Relaxed point defects in Ca2NF (I41/amd)

Each is one defect in a periodic cell, named by the atoms that it adds and removes. Nearby atoms may have rearranged, and its site needn't be the most stable one. Unless it was free, the lattice is the bulk crystal's, which may come from another functional.

One interstitial N atom (Ca32F16N17, charge -1), loosely relaxed in r2SCAN:
65
Lattice="-9.7562 0 0 0 -9.7562 0 -4.8781 -4.8781 10.2801" pbc="T T T"
F -7.356 -7.337 0.034
N -4.889 -4.867 0.011
N -0.018 -4.869 0.016
F -7.36 -2.404 0.049
Ca -4.891 -7.322 0.22
Ca -4.893 -2.414 0.213
Ca -9.772 -7.403 0.311
Ca -9.775 -2.332 0.317
N -9.782 -9.744 0.692
Ca -4.887 -9.75 2.368
Ca -9.77 -4.872 2.375
Ca -4.891 -4.875 2.366
N -4.89 -7.315 2.567
F -7.319 -4.867 2.573
F -2.466 -4.869 2.626
N -4.891 -2.43 2.56
N -9.776 -7.245 2.698
N -9.777 -2.495 2.704
Ca -9.784 -9.746 2.768
Ca -7.349 -7.335 2.792
Ca -2.442 -7.331 2.818
Ca -7.348 -2.403 2.799
Ca -2.445 -2.409 2.814
F -2.513 -9.75 2.898
F -7.268 -9.749 2.875
Ca -4.895 -7.328 4.934
Ca -4.894 -2.415 4.927
Ca -9.768 -7.267 5.02
Ca -9.766 -2.475 5.025
N -7.326 -12.183 5.149
F -4.894 -9.751 5.149
N -7.327 -7.313 5.143
F -9.767 -4.87 5.135
F -4.895 -4.87 5.054
N -2.458 -12.186 5.155
F -9.773 -9.752 5.244
N -2.459 -7.315 5.157
Ca -12.164 -4.872 5.275
Ca -7.373 -4.87 5.285
Ca -12.231 -9.749 5.378
Ca -7.315 -9.746 5.366
F -4.891 -12.128 7.422
F -4.891 -7.366 7.427
Ca -12.229 -12.203 7.494
Ca -7.304 -12.203 7.5
Ca -12.23 -7.3 7.497
Ca -7.304 -7.304 7.494
Ca -4.891 -4.875 7.525
N -12.146 -4.874 7.604
N -7.395 -4.875 7.604
F -9.768 -12.172 7.71
N -12.215 -9.751 7.746
N -7.332 -9.752 7.729
F -9.768 -7.32 7.702
Ca -9.775 -9.745 7.935
Ca -4.894 -9.746 7.92
Ca -9.774 -4.868 7.913
N -4.885 -4.874 9.6
Ca -12.303 -4.871 9.996
Ca -7.232 -4.871 9.987
Ca -7.316 -9.751 10.069
Ca -12.226 -9.749 10.097
N -9.765 -14.625 10.271
F -7.306 -12.212 10.255
F -7.306 -7.284 10.263

One interstitial N atom (Ca32F16N17, charge -3), loosely relaxed in r2SCAN:
65
Lattice="-9.7562 0 0 0 -9.7562 0 -4.8781 -4.8781 10.2801" pbc="T T T"
N -4.941 -9.75 0.001
Ca -0.062 -7.32 0.093
Ca -0.052 -2.452 0.072
Ca -4.955 -7.298 0.221
Ca -4.943 -2.44 0.176
Ca -9.823 -9.77 2.218
Ca -9.916 -4.893 2.246
Ca -4.914 -9.754 2.331
Ca -4.852 -4.87 2.343
F -2.486 -9.757 2.353
N -9.765 -7.412 2.405
N -2.508 -4.885 2.449
N -9.743 -2.399 2.365
F -7.373 -9.745 2.473
F -7.378 -4.88 2.504
N -4.96 -2.38 2.505
N -4.996 -7.368 2.57
Ca -2.505 -2.542 2.633
Ca -7.379 -7.283 2.694
Ca -2.512 -7.22 2.664
Ca -7.346 -2.454 2.67
F -9.812 -5.108 4.566
Ca -9.826 -7.378 4.729
Ca -9.82 -2.338 4.662
F -9.814 -9.753 4.871
Ca -4.944 -7.28 4.887
Ca -4.914 -2.452 4.852
N -7.281 -12.108 4.999
N -2.46 -12.138 5.052
F -4.926 -9.733 5.118
N -2.486 -7.355 5.087
N -7.402 -7.298 5.089
F -4.969 -4.868 5.13
Ca -2.416 -4.876 5.055
Ca -2.509 -9.752 5.274
Ca -7.364 -9.746 5.259
Ca -7.544 -4.832 5.33
F -9.362 -3.595 6.365
Ca -12.157 -12.239 7.38
Ca -7.557 -12.231 7.377
Ca -12.26 -7.319 7.402
Ca -7.367 -7.348 7.449
F -4.915 -12.22 7.599
N -12.255 -9.764 7.625
N -7.418 -9.798 7.618
F -4.932 -7.349 7.574
N -12.233 -4.911 7.649
N -7.305 -4.971 7.709
Ca -4.969 -9.817 7.812
F -9.814 -7.33 7.794
Ca -4.924 -4.864 7.78
Ca -9.822 -9.725 7.966
Ca -9.828 -4.971 7.974
F -9.932 -11.999 8.223
Ca -12.27 -9.761 10.008
Ca -12.262 -4.874 10.013
Ca -7.349 -4.892 10.035
N -4.909 -9.767 10.107
N -4.91 -4.88 10.14
F -7.391 -12.24 10.215
Ca -7.384 -9.772 10.213
F -12.253 -7.311 10.187
F -7.378 -7.301 10.176
F -12.262 -12.194 10.26
N -9.873 -9.702 10.254

One interstitial N atom (Ca32F16N17, charge +2, atomic moments summing to 0.6 μB), loosely relaxed in r2SCAN:
65
Lattice="-9.7562 0 0 0 -9.7562 0 -4.8781 -4.8781 10.2801" pbc="T T T"
F -7.378 -7.363 0.024
F -2.403 -7.362 0.011
N -4.9 -4.866 0.009
F -7.378 -2.379 0.029
F -2.404 -2.378 0.027
N -9.779 -4.866 0.064
Ca -4.889 -7.284 0.226
Ca -4.892 -2.449 0.222
Ca -9.771 -7.226 0.285
Ca -9.769 -2.51 0.29
N -9.748 -9.754 0.578
Ca -4.89 -9.75 2.384
Ca -9.764 -4.875 2.449
Ca -4.887 -4.877 2.386
N -9.779 -7.319 2.614
N -4.898 -7.326 2.564
N -9.772 -2.425 2.621
N -4.892 -2.42 2.563
F -7.337 -9.749 2.652
F -2.444 -9.75 2.664
F -7.336 -4.871 2.674
F -2.439 -4.87 2.68
Ca -9.767 -9.75 2.825
Ca -7.331 -7.316 2.794
Ca -2.467 -7.317 2.802
Ca -7.324 -2.422 2.788
Ca -2.461 -2.422 2.797
Ca -4.885 -7.346 4.927
Ca -4.896 -2.395 4.927
Ca -9.764 -7.294 5.024
Ca -9.774 -2.456 5.03
F -4.893 -9.749 5.139
F -4.895 -4.871 5.081
N -7.339 -12.201 5.154
N -2.45 -12.197 5.156
F -9.773 -9.753 5.19
N -12.196 -7.295 5.16
N -7.331 -7.301 5.155
F -9.776 -4.874 5.214
Ca -12.192 -4.867 5.265
Ca -7.361 -4.873 5.262
Ca -12.241 -9.743 5.374
Ca -7.306 -9.748 5.372
Ca -4.897 -4.872 7.428
Ca -12.228 -12.173 7.509
Ca -7.313 -12.172 7.514
F -4.893 -12.175 7.544
Ca -12.233 -7.329 7.509
Ca -7.319 -7.328 7.506
F -4.897 -7.321 7.543
F -9.771 -12.207 7.645
F -9.774 -7.287 7.64
N -12.216 -9.752 7.737
N -7.316 -9.749 7.733
N -12.247 -4.87 7.734
N -7.306 -4.871 7.726
Ca -9.766 -9.745 7.919
Ca -4.887 -9.748 7.924
Ca -9.775 -4.871 7.853
N -4.896 -4.859 9.633
Ca -12.205 -9.75 10.082
Ca -7.354 -9.752 10.077
Ca -12.089 -4.873 10.064
Ca -7.443 -4.87 10.053
N -9.765 -4.867 10.235

One interstitial N atom (Ca32F16N17, charge -2, atomic moments summing to 0.7 μB), loosely relaxed in r2SCAN:
65
Lattice="-9.7562 0 0 0 -9.7562 0 -4.8781 -4.8781 10.2801" pbc="T T T"
N -4.938 -9.749 0.014
F -7.372 -7.319 0.01
Ca -0.058 -7.338 0.076
Ca -0.06 -2.462 0.054
Ca -4.932 -7.291 0.201
Ca -4.939 -2.433 0.171
Ca -9.81 -9.768 2.224
Ca -9.879 -4.919 2.227
Ca -4.928 -9.75 2.336
Ca -4.896 -4.832 2.347
F -2.485 -9.756 2.397
N -9.763 -7.411 2.406
N -2.519 -4.888 2.43
N -9.801 -2.429 2.368
F -7.377 -9.744 2.453
F -7.388 -4.879 2.468
N -4.97 -2.379 2.508
N -4.956 -7.319 2.561
Ca -2.541 -2.499 2.641
Ca -7.371 -7.288 2.694
Ca -2.481 -7.263 2.682
Ca -7.351 -2.444 2.657
F -9.83 -5.091 4.534
Ca -9.813 -7.368 4.744
Ca -9.833 -2.376 4.677
F -9.81 -9.761 4.882
Ca -4.934 -7.266 4.898
Ca -4.936 -2.446 4.873
N -7.301 -12.114 4.973
N -2.48 -12.148 5.045
F -4.927 -9.726 5.107
N -2.472 -7.356 5.086
N -7.397 -7.307 5.08
Ca -12.159 -4.879 5.113
F -4.965 -4.86 5.129
Ca -12.253 -9.756 5.275
Ca -7.371 -9.758 5.267
Ca -7.557 -4.832 5.331
F -9.363 -3.612 6.36
Ca -12.146 -12.231 7.384
Ca -7.567 -12.237 7.367
Ca -12.246 -7.314 7.409
Ca -7.373 -7.337 7.447
F -4.923 -12.223 7.585
N -12.246 -9.762 7.628
N -7.416 -9.792 7.628
F -4.928 -7.352 7.58
N -12.234 -4.904 7.647
N -7.304 -4.965 7.713
Ca -4.959 -9.821 7.802
F -9.813 -7.327 7.803
Ca -4.926 -4.866 7.79
Ca -9.82 -9.733 7.965
Ca -9.823 -4.943 7.978
F -9.927 -12.011 8.222
Ca -12.268 -9.772 10.002
Ca -12.264 -4.87 10.018
Ca -7.348 -4.883 10.028
Ca -7.379 -9.774 10.139
N -4.91 -9.783 10.112
F -7.378 -12.229 10.224
F -12.251 -7.313 10.201
F -7.382 -7.304 10.172
N -4.909 -4.89 10.159
N -9.863 -9.7 10.269

One interstitial Ca atom (Ca33F16N16, charge +2), loosely relaxed in r2SCAN:
65
Lattice="-9.7562 0 0 0 -9.7562 0 -4.8781 -4.8781 10.2801" pbc="T T T"
N -0.021 -9.756 0.004
F -7.32 -7.277 0.025
N -4.675 -4.84 0.082
F -7.392 -2.442 0.122
Ca -9.768 -7.348 0.215
Ca -4.866 -7.316 0.226
Ca -9.8 -2.43 0.184
Ca -3.142 -3.665 1.281
Ca -4.866 -9.764 2.34
Ca -9.769 -9.731 2.349
Ca -9.796 -4.891 2.381
F -7.39 -4.881 2.445
F -7.322 -9.803 2.543
N -4.675 -2.487 2.479
N -9.784 -7.322 2.559
N -4.911 -7.342 2.572
Ca -5.115 -5.023 2.572
N -9.837 -2.449 2.582
Ca -7.38 -2.439 2.714
F -2.441 -9.641 2.751
Ca -7.367 -7.388 2.757
Ca -2.462 -7.307 2.871
F -2.418 -4.945 2.933
Ca -2.322 -2.082 3.18
Ca -9.766 -7.321 4.932
Ca -4.871 -2.454 4.943
Ca -4.896 -7.362 4.97
F -4.893 -4.885 5.027
Ca -9.71 -2.462 5.027
N -7.286 -2.487 5.017
N -7.33 -7.325 5.083
F -9.771 -9.766 5.186
Ca -7.328 -9.763 5.232
F -4.851 -9.782 5.162
N -12.206 -7.307 5.207
F -9.768 -4.878 5.187
N -12.178 -12.143 5.326
Ca -7.346 -4.927 5.319
Ca -12.198 -4.859 5.383
Ca -12.168 -9.691 5.478
Ca -7.285 -12.263 7.365
N -7.299 -9.812 7.514
Ca -12.223 -7.279 7.525
Ca -7.32 -7.339 7.458
Ca -12.2 -12.198 7.606
F -4.889 -12.196 7.645
F -4.891 -7.327 7.648
N -7.329 -4.891 7.637
F -9.725 -12.169 7.673
N -12.162 -9.718 7.827
Ca -4.831 -9.744 7.815
F -9.771 -7.312 7.815
N -12.209 -4.88 7.759
Ca -9.749 -9.74 7.901
Ca -4.89 -4.884 7.91
Ca -9.776 -4.834 7.876
Ca -7.2 -10.119 9.662
F -7.303 -7.257 9.91
Ca -7.333 -4.894 9.975
F -7.317 -12.317 10.094
Ca -12.261 -9.763 10.132
Ca -12.24 -4.811 10.085
N -9.784 -14.616 10.272
N -4.959 -9.751 10.261
Ca -9.994 -7.179 10.27

One interstitial Ca atom (Ca33F16N16, charge +1, atomic moments summing to 0.4 μB), relaxed in r2SCAN:
65
Lattice="-9.7562 0 0 0 -9.7562 0 -4.8781 -4.8781 10.2801" pbc="T T T"
N -0.039 -9.758 0.008
N -4.879 -9.727 0.007
N -4.786 -4.788 0.023
Ca -5.095 -2.311 0.023
F -7.318 -7.27 0.055
F -7.385 -2.416 0.136
Ca -9.817 -7.343 0.229
Ca -9.792 -2.439 0.183
Ca -4.787 -7.283 0.259
Ca -3.12 -3.792 1.275
Ca -9.847 -4.898 2.335
Ca -4.843 -9.763 2.354
Ca -9.798 -9.732 2.361
F -7.405 -4.901 2.42
F -7.325 -9.81 2.515
N -4.691 -2.526 2.483
N -4.928 -7.361 2.615
N -9.775 -7.331 2.58
Ca -5.118 -5.029 2.579
N -9.826 -2.449 2.575
Ca -7.369 -7.38 2.741
Ca -7.374 -2.457 2.701
F -2.444 -9.665 2.853
Ca -2.467 -7.237 2.895
F -2.373 -4.706 3.187
Ca -2.334 -2.176 3.181
Ca -9.772 -7.308 4.939
Ca -4.882 -2.461 4.943
Ca -4.903 -7.357 4.984
Ca -9.709 -2.461 5.017
N -7.291 -2.498 5.003
F -9.769 -9.761 5.123
F -4.854 -9.785 5.135
N -7.338 -7.333 5.075
F -4.899 -4.885 5.077
Ca -7.326 -9.772 5.201
N -12.182 -12.122 5.35
N -12.209 -7.281 5.253
F -9.769 -4.868 5.262
Ca -7.354 -4.942 5.31
Ca -12.166 -9.684 5.44
Ca -12.198 -4.852 5.459
Ca -7.294 -12.27 7.355
Ca -7.325 -7.353 7.446
N -7.31 -9.816 7.47
Ca -12.195 -12.163 7.624
F -4.888 -12.203 7.624
Ca -12.221 -7.28 7.56
F -4.893 -7.319 7.636
N -7.323 -4.926 7.616
F -9.727 -12.178 7.658
N -12.168 -9.705 7.791
Ca -4.817 -9.743 7.793
F -9.769 -7.302 7.797
N -12.207 -4.863 7.811
Ca -9.756 -9.737 7.9
Ca -4.883 -4.878 7.918
Ca -9.773 -4.836 7.893
Ca -7.179 -10.13 9.641
F -7.296 -12.373 9.755
F -7.296 -7.319 9.903
Ca -7.332 -4.919 9.945
Ca -12.234 -14.551 10.125
Ca -12.228 -9.758 10.112
N -4.918 -9.736 10.197

F in place of one N atom (Ca32F17N15, charge +2), loosely relaxed in r2SCAN:
64
Lattice="-9.7562 0 0 0 -9.7562 0 -4.8781 -4.8781 10.2801" pbc="T T T"
N -9.752 -4.872 0.036
F -7.363 -2.392 0
Ca -4.879 -7.297 0.199
Ca -9.757 -7.201 0.187
Ca -9.758 -2.542 0.193
Ca -4.88 -2.449 0.195
Ca -4.875 -9.756 2.347
Ca -4.876 -4.879 2.349
F -7.363 -9.754 2.36
F -2.393 -9.752 2.371
Ca -9.753 -4.879 2.416
Ca -9.755 -9.755 2.523
N -9.755 -7.362 2.509
N -9.756 -2.392 2.513
N -4.878 -2.431 2.546
N -4.877 -7.324 2.55
F -7.323 -4.875 2.604
F -2.431 -4.873 2.595
Ca -7.313 -7.306 2.761
Ca -2.441 -7.304 2.765
Ca -7.314 -2.443 2.763
Ca -2.443 -2.441 2.762
Ca -9.755 -7.323 4.93
Ca -4.876 -7.333 4.904
Ca -9.753 -2.439 4.935
Ca -4.874 -2.418 4.898
F -9.758 -9.758 4.967
N -7.313 -12.188 5.137
N -2.437 -12.189 5.133
F -4.879 -9.753 5.132
N -7.316 -7.312 5.133
N -2.438 -7.312 5.136
F -9.756 -4.88 5.135
Ca -12.199 -4.871 5.343
Ca -7.315 -4.871 5.345
F -4.878 -4.874 5.303
Ca -12.216 -9.751 5.375
Ca -7.301 -9.749 5.373
Ca -12.186 -12.192 7.506
Ca -7.323 -12.194 7.51
Ca -12.185 -7.322 7.508
Ca -7.32 -7.322 7.505
F -9.755 -12.198 7.676
N -12.204 -9.756 7.728
N -7.31 -9.757 7.725
F -9.753 -7.306 7.671
Ca -4.878 -4.873 7.744
N -12.24 -4.879 7.764
N -7.27 -4.88 7.764
F -4.877 -12.238 7.914
Ca -9.758 -9.75 7.919
Ca -4.88 -9.75 7.92
F -4.875 -7.268 7.906
Ca -9.757 -4.874 7.852
Ca -12.174 -9.754 10.08
Ca -7.327 -9.756 10.077
Ca -12.083 -4.876 10.085
Ca -7.424 -4.877 10.085
N -9.753 -4.874 10.232
F -12.239 -12.237 10.269
F -7.272 -12.239 10.272
N -9.751 -9.752 10.275
F -7.273 -7.271 10.275
F -4.877 -4.874 10.273

F in place of one Ca atom (Ca31F17N16, charge -1), loosely relaxed in r2SCAN:
64
Lattice="-9.7562 0 0 0 -9.7562 0 -4.8781 -4.8781 10.2801" pbc="T T T"
N -0.025 -4.856 0.011
F -7.343 -2.401 0.003
F -2.431 -7.334 0.055
N -4.897 -4.86 0.081
F -2.444 -2.418 0.064
Ca -9.761 -7.39 0.197
Ca -4.898 -7.305 0.173
Ca -9.768 -2.367 0.192
Ca -4.915 -2.43 0.178
F -7.017 -9.701 1.966
Ca -4.809 -9.744 2.236
F -2.528 -9.755 2.379
Ca -9.744 -4.888 2.407
Ca -4.956 -4.873 2.42
N -4.897 -7.33 2.549
N -9.791 -7.131 2.478
N -9.796 -2.649 2.473
F -7.333 -4.934 2.582
F -2.497 -4.87 2.601
N -4.924 -2.4 2.555
Ca -7.394 -7.539 2.74
Ca -2.444 -7.384 2.711
Ca -2.445 -2.364 2.707
Ca -7.441 -2.101 2.758
F -8.71 -9.896 3.734
Ca -9.736 -11.859 4.747
Ca -9.738 -7.628 4.758
Ca -4.892 -7.307 4.905
Ca -4.901 -2.444 4.906
F -4.88 -4.877 5.046
N -2.422 -12.144 5.086
N -7.318 -7.333 5.14
N -2.422 -7.35 5.091
F -9.761 -4.903 5.076
N -7.313 -12.196 5.158
Ca -12.104 -4.868 5.216
Ca -7.423 -4.876 5.225
F -4.906 -9.753 5.259
Ca -7.292 -9.751 5.439
Ca -12.275 -9.747 5.416
F -10.003 -9.729 5.769
Ca -12.195 -12.204 7.458
Ca -7.341 -12.215 7.494
Ca -12.193 -7.309 7.459
Ca -7.34 -7.298 7.487
F -4.893 -12.181 7.563
F -4.893 -7.324 7.551
N -12.195 -4.88 7.589
N -7.341 -4.885 7.63
Ca -4.901 -4.868 7.724
F -9.784 -12.174 7.847
N -12.281 -9.763 7.798
N -7.349 -9.761 7.808
Ca -9.75 -4.866 7.83
Ca -4.911 -9.746 7.935
F -9.783 -7.324 7.851
Ca -9.787 -9.744 8.018
Ca -12.211 -4.872 9.983
N -4.855 -4.871 9.99
Ca -7.267 -4.885 10.07
Ca -12.243 -9.756 10.154
Ca -7.317 -9.758 10.16
N -9.68 -4.863 10.153
F -12.212 -12.208 10.27

F in place of one Ca atom (Ca31F17N16, charge -3), loosely relaxed in r2SCAN:
64
Lattice="-9.7562 0 0 0 -9.7562 0 -4.8781 -4.8781 10.2801" pbc="T T T"
F -2.461 -7.349 0.049
N -4.926 -4.875 0.005
N -0.036 -4.894 0.015
Ca -4.935 -7.306 0.141
Ca -4.938 -2.46 0.14
F -2.468 -2.412 0.058
Ca -9.777 -7.483 0.339
Ca -9.783 -2.293 0.342
F -7.368 -9.85 1.823
Ca -4.937 -9.771 2.107
F -2.655 -9.762 2.447
Ca -9.74 -4.888 2.365
Ca -4.957 -4.88 2.374
N -4.907 -7.285 2.454
N -4.922 -2.43 2.49
N -9.781 -7.195 2.61
F -2.509 -4.885 2.575
F -7.33 -4.801 2.598
N -9.801 -2.588 2.611
Ca -2.449 -7.425 2.725
Ca -2.439 -2.345 2.729
Ca -7.426 -7.673 2.814
Ca -7.426 -2.233 2.779
F -6.185 -9.469 3.867
Ca -4.996 -7.555 4.82
Ca -4.958 -12.062 4.864
Ca -9.829 -7.342 4.889
Ca -9.829 -2.419 4.886
F -4.962 -4.846 5.016
N -2.526 -7.365 5.087
F -9.835 -4.878 5.135
N -2.504 -2.426 5.093
N -7.41 -12.172 5.166
N -7.449 -7.291 5.203
Ca -7.391 -4.885 5.224
Ca -2.527 -4.892 5.19
Ca -12.194 -9.772 5.389
F -9.834 -9.76 5.489
Ca -7.515 -9.771 5.531
F -4.701 -9.832 5.676
Ca -12.277 -12.217 7.446
Ca -12.292 -7.323 7.442
Ca -7.35 -12.233 7.498
F -4.931 -12.196 7.493
F -4.94 -7.352 7.495
Ca -7.359 -7.288 7.503
N -12.23 -4.893 7.521
N -7.389 -4.873 7.602
F -9.816 -12.186 7.691
F -9.825 -7.336 7.721
Ca -4.948 -4.892 7.685
N -12.204 -9.768 7.769
N -7.368 -9.762 7.834
Ca -9.8 -4.883 7.778
Ca -9.814 -9.758 7.962
Ca -4.92 -9.767 7.966
Ca -12.297 -4.891 9.884
N -4.953 -4.887 9.915
Ca -7.315 -4.877 9.992
Ca -12.268 -9.767 10.106
N -9.778 -4.884 10.07
F -12.253 -12.232 10.169
Ca -7.33 -9.761 10.158
F -12.255 -7.312 10.158

F in place of one Ca atom (Ca31F17N16, charge -2, atomic moments summing to 0.7 μB), loosely relaxed in r2SCAN:
64
Lattice="-9.7562 0 0 0 -9.7562 0 -4.8781 -4.8781 10.2801" pbc="T T T"
F -2.462 -7.351 0.043
N -4.921 -4.869 0.006
N -0.031 -4.89 0.042
Ca -4.939 -7.298 0.139
Ca -4.943 -2.459 0.138
F -2.471 -2.417 0.057
Ca -9.789 -7.417 0.263
Ca -9.794 -2.349 0.268
F -7.383 -9.858 1.849
Ca -4.932 -9.777 2.114
F -2.64 -9.765 2.412
Ca -9.753 -4.896 2.389
Ca -4.963 -4.884 2.374
N -4.903 -7.282 2.456
N -4.922 -2.434 2.499
N -9.78 -7.183 2.563
F -2.505 -4.883 2.581
F -7.344 -4.805 2.609
N -9.799 -2.615 2.566
Ca -2.483 -7.415 2.712
Ca -2.473 -2.355 2.716
Ca -7.384 -7.646 2.806
Ca -7.386 -2.258 2.765
F -6.172 -9.424 3.87
Ca -4.996 -7.55 4.83
Ca -9.834 -7.342 4.902
Ca -9.83 -2.425 4.902
Ca -4.957 -2.32 4.878
N -7.42 -12.173 5.147
N -2.521 -7.365 5.073
F -9.834 -4.88 5.104
F -4.958 -4.846 5.053
N -2.493 -2.424 5.077
N -7.467 -7.284 5.186
Ca -7.377 -4.889 5.24
Ca -2.534 -4.892 5.202
Ca -12.199 -9.771 5.403
F -9.831 -9.76 5.446
Ca -7.506 -9.775 5.528
F -4.705 -9.846 5.685
Ca -12.263 -12.218 7.444
Ca -12.279 -7.33 7.441
Ca -7.358 -12.219 7.493
Ca -7.365 -7.291 7.495
F -4.936 -7.342 7.549
N -12.242 -4.896 7.537
F -4.928 -12.204 7.552
N -7.374 -4.865 7.629
F -9.813 -12.19 7.67
F -9.823 -7.329 7.695
Ca -4.941 -4.887 7.714
N -12.206 -9.77 7.771
N -7.365 -9.757 7.831
Ca -9.801 -4.882 7.775
Ca -9.814 -9.755 7.952
Ca -4.923 -9.766 7.971
Ca -12.265 -4.894 9.9
Ca -7.347 -4.881 10.017
N -4.951 -4.887 9.972
Ca -12.252 -9.769 10.102
Ca -7.336 -9.765 10.15
N -9.787 -4.881 10.071
F -12.263 -12.236 10.176
F -12.266 -7.316 10.174

N in place of one F atom (Ca32F15N17, charge -2), relaxed in r2SCAN:
64
Lattice="-9.7562 0 0 0 -9.7562 0 -4.8781 -4.8781 10.2801" pbc="T T T"
F -7.312 -7.319 0
N -4.877 -4.877 0
F -2.439 -2.435 -0.001
Ca -9.754 -7.33 0.225
Ca -4.876 -7.304 0.18
Ca -9.754 -2.423 0.223
Ca -4.876 -2.449 0.179
Ca -4.875 -9.755 2.36
Ca -9.754 -4.875 2.356
Ca -4.876 -4.878 2.356
F -7.282 -9.754 2.503
F -2.469 -9.755 2.512
N -9.754 -7.272 2.535
N -4.876 -7.311 2.54
N -9.755 -2.478 2.534
N -4.877 -2.443 2.539
Ca -9.752 -9.754 2.554
F -7.311 -4.876 2.572
F -2.442 -4.877 2.573
Ca -7.322 -7.308 2.789
Ca -2.429 -7.309 2.791
Ca -7.323 -2.443 2.79
Ca -2.431 -2.443 2.791
Ca -9.752 -12.092 4.948
Ca -9.754 -7.42 4.948
Ca -4.876 -7.333 4.919
Ca -4.874 -2.421 4.92
F -4.876 -9.754 5.02
N -9.755 -9.755 5.135
N -7.26 -7.261 5.136
N -2.492 -7.261 5.136
F -4.876 -4.877 5.135
N -7.258 -2.495 5.135
N -2.491 -2.494 5.136
F -9.754 -4.877 5.249
Ca -12.092 -9.755 5.324
Ca -7.419 -9.756 5.325
Ca -12.177 -4.876 5.353
Ca -7.332 -4.877 5.353
Ca -12.2 -12.187 7.481
Ca -7.31 -12.186 7.481
Ca -12.2 -7.323 7.481
Ca -7.308 -7.323 7.481
F -4.878 -12.197 7.694
N -12.233 -9.755 7.74
Ca -9.753 -9.755 7.718
N -7.272 -9.754 7.74
F -4.878 -7.31 7.697
N -12.197 -4.876 7.732
N -7.31 -4.877 7.732
F -9.756 -12.227 7.767
F -9.755 -7.284 7.761
Ca -4.874 -9.754 7.914
Ca -9.754 -4.876 7.91
Ca -4.875 -4.876 7.914
Ca -12.179 -9.755 10.05
Ca -7.331 -9.756 10.051
Ca -12.205 -4.877 10.092
Ca -7.304 -4.878 10.091
F -7.319 -12.198 10.279
N -4.877 -9.755 10.275
F -12.189 -7.312 10.273
N -9.754 -4.877 10.276
N -4.877 -4.876 10.271

N in place of one F atom (Ca32F15N17, charge -1, atomic moments summing to 0.7 μB), loosely relaxed in r2SCAN:
64
Lattice="-9.7562 0 0 0 -9.7562 0 -4.8781 -4.8781 10.2801" pbc="T T T"
F -7.315 -7.316 -0.001
Ca -9.759 -7.325 0.214
Ca -4.879 -7.307 0.185
Ca -9.753 -2.427 0.213
Ca -4.876 -2.444 0.183
Ca -9.754 -4.878 2.349
Ca -4.873 -9.756 2.364
Ca -4.877 -4.878 2.356
Ca -9.753 -9.758 2.499
F -7.289 -9.759 2.516
F -2.46 -9.749 2.519
N -9.765 -7.279 2.539
N -9.747 -2.478 2.537
N -4.889 -7.312 2.555
F -7.314 -4.883 2.582
F -2.444 -4.868 2.583
N -4.866 -2.444 2.554
Ca -7.333 -7.32 2.765
Ca -2.443 -7.303 2.772
Ca -7.311 -2.447 2.767
Ca -2.422 -2.431 2.765
Ca -9.781 -7.371 4.934
Ca -4.879 -7.326 4.924
Ca -9.721 -2.387 4.929
Ca -4.867 -2.43 4.923
F -4.875 -9.753 5.035
N -9.754 -9.755 5.134
N -7.299 -7.301 5.135
N -2.492 -7.254 5.137
F -4.874 -4.876 5.135
N -7.252 -2.494 5.135
N -2.446 -2.447 5.135
F -9.754 -4.877 5.239
Ca -7.371 -9.784 5.34
Ca -12.142 -9.723 5.345
Ca -7.324 -4.881 5.349
Ca -12.185 -4.868 5.35
Ca -12.188 -12.179 7.505
Ca -7.304 -12.199 7.502
Ca -12.202 -7.313 7.502
Ca -7.32 -7.333 7.504
F -4.87 -12.198 7.687
N -7.278 -9.766 7.735
N -12.234 -9.748 7.737
F -9.761 -7.29 7.75
F -4.884 -7.312 7.686
N -12.199 -4.867 7.718
N -7.312 -4.889 7.717
F -9.751 -12.218 7.757
Ca -9.757 -9.753 7.769
Ca -4.877 -9.754 7.927
Ca -9.755 -4.874 7.909
Ca -4.877 -4.876 7.913
Ca -12.184 -9.753 10.061
Ca -7.325 -9.761 10.061
Ca -12.199 -4.876 10.087
Ca -7.305 -4.881 10.087
F -7.32 -12.2 10.278
N -9.754 -9.754 10.278
N -4.876 -9.754 10.278
F -12.189 -7.31 10.272
F -7.316 -7.316 10.274
N -9.752 -4.876 10.277
N -4.874 -4.875 10.272

N in place of one Ca atom (Ca31F16N17, charge +1), loosely relaxed in r2SCAN:
64
Lattice="-9.7562 0 0 0 -9.7562 0 -4.8781 -4.8781 10.2801" pbc="T T T"
N -4.872 -4.87 0.007
F -7.355 -7.368 0.073
F -2.397 -7.371 0.073
F -7.356 -2.379 0.085
F -2.397 -2.379 0.074
Ca -4.877 -7.275 0.227
Ca -4.878 -2.464 0.225
Ca -9.754 -7.185 0.259
Ca -9.758 -2.561 0.266
N -9.747 -9.755 1.113
Ca -4.873 -9.759 2.398
Ca -9.755 -4.872 2.448
Ca -4.876 -4.882 2.386
F -7.16 -9.751 2.537
N -9.754 -7.146 2.519
N -9.753 -2.598 2.522
F -2.591 -9.753 2.595
N -4.877 -7.312 2.565
N -4.875 -2.448 2.564
F -7.3 -4.874 2.687
F -2.452 -4.874 2.689
Ca -7.339 -7.385 2.763
Ca -2.415 -7.388 2.772
Ca -7.336 -2.358 2.766
Ca -2.413 -2.361 2.766
Ca -9.752 -7.413 4.904
Ca -4.874 -7.332 4.916
Ca -4.879 -2.419 4.913
Ca -9.756 -2.35 4.908
N -12.184 -12.194 5.149
F -4.878 -9.754 5.118
N -7.326 -7.308 5.148
N -7.328 -12.191 5.152
N -12.179 -7.306 5.153
Ca -12.184 -9.749 5.34
Ca -7.331 -9.748 5.345
Ca -12.171 -4.871 5.289
F -9.758 -4.878 5.254
Ca -7.346 -4.871 5.289
F -4.879 -4.875 5.262
F -9.757 -9.759 5.423
Ca -12.193 -12.182 7.497
Ca -7.315 -12.182 7.503
Ca -12.191 -7.329 7.501
Ca -7.315 -7.327 7.498
F -9.756 -12.211 7.694
F -4.877 -12.224 7.71
N -12.214 -9.756 7.741
N -7.302 -9.754 7.738
F -9.754 -7.293 7.694
F -4.876 -7.281 7.704
Ca -4.878 -4.875 7.684
N -12.25 -4.876 7.811
Ca -9.759 -4.874 7.836
N -7.264 -4.876 7.805
Ca -9.759 -9.75 7.902
Ca -4.88 -9.751 7.903
Ca -12.179 -9.753 10.092
Ca -7.322 -9.756 10.088
Ca -12.033 -4.876 10.138
Ca -7.467 -4.877 10.126
N -9.748 -4.869 10.234
N -4.88 -4.874 10.191
N -14.629 -9.751 10.275
